Relaxed point defects in HfTa2C2 (Immm)

Each is one defect in a periodic cell, named by the atoms that it adds and removes. Nearby atoms may have rearranged, and its site needn't be the most stable one. Unless it was free, the lattice is the bulk crystal's, which may come from another functional.

One interstitial N atom (C30Hf15NTa30), relaxed in r2SCAN with the lattice free:
76
Lattice="0 0 9.8064 -8.0215 -6.516 -4.9032 8.0215 -6.516 4.9032" pbc="T T T"
C -6.417 -6.531 -3.284
Ta -4.827 -6.531 -1.821
C -4.813 -8.706 -1.667
C -4.813 -4.356 -1.667
Hf -3.207 -8.726 -0.028
Hf -3.207 -4.337 -0.028
C -4.813 -8.706 1.611
C -1.603 -8.699 1.605
C 1.607 -8.706 1.611
C -4.813 -4.356 1.611
C -1.603 -4.364 1.605
C 1.607 -4.356 1.611
Ta -1.603 -10.863 1.765
Ta 1.595 -10.885 1.776
Ta -4.827 -6.531 1.766
Ta -1.603 -6.531 1.758
Ta 1.621 -6.531 1.766
Ta -1.603 -2.199 1.765
Ta 1.595 -2.178 1.776
Ta -3.21 -8.689 3.067
Ta 0.004 -8.689 3.067
Ta 3.22 -8.694 3.071
Ta -3.21 -4.373 3.067
Ta 0.004 -4.373 3.067
Ta 3.22 -4.369 3.071
C -0.007 -10.867 3.245
C -6.417 -6.531 3.228
C -3.214 -6.531 3.228
C 0.008 -6.531 3.228
C 3.211 -6.531 3.228
C -0.007 -2.195 3.245
Hf -1.603 -10.853 4.875
Hf 1.617 -10.798 4.875
Hf -4.811 -6.531 4.875
Hf -1.603 -6.531 4.875
Hf 1.605 -6.531 4.875
Hf 4.816 -6.531 4.875
Hf 1.617 -2.265 4.875
Hf -1.603 -2.209 4.875
C -0.007 -10.867 6.506
C -3.214 -6.531 6.522
C 0.008 -6.531 6.522
C 3.211 -6.531 6.523
C 6.419 -6.531 6.545
C -0.007 -2.195 6.506
Ta -3.21 -8.689 6.683
Ta 0.004 -8.689 6.683
Ta 3.22 -8.694 6.679
Ta -3.21 -4.373 6.683
Ta 0.004 -4.373 6.683
Ta 3.22 -4.369 6.679
Ta -1.603 -10.863 7.986
Ta 1.595 -10.885 7.974
Ta -1.603 -6.531 7.992
Ta 1.621 -6.531 7.985
Ta 4.856 -6.531 8.049
Ta 7.981 -6.531 8.049
Ta -1.603 -2.199 7.986
Ta 1.595 -2.178 7.974
C -1.603 -8.699 8.146
C 1.607 -8.706 8.14
C 4.822 -8.711 8.148
C -1.603 -4.364 8.146
C 1.607 -4.356 8.14
C 4.822 -4.351 8.148
Hf 3.199 -8.781 9.778
Hf 0.001 -8.726 9.778
N 6.419 -6.531 9.778
Hf 0.001 -4.337 9.778
Hf 3.199 -4.282 9.778
Hf -0.001 -0.015 9.778
C 4.822 -8.711 11.409
C 4.822 -4.351 11.409
Ta 4.856 -6.531 11.508
Ta 7.981 -6.531 11.508
C 6.419 -6.531 13.012
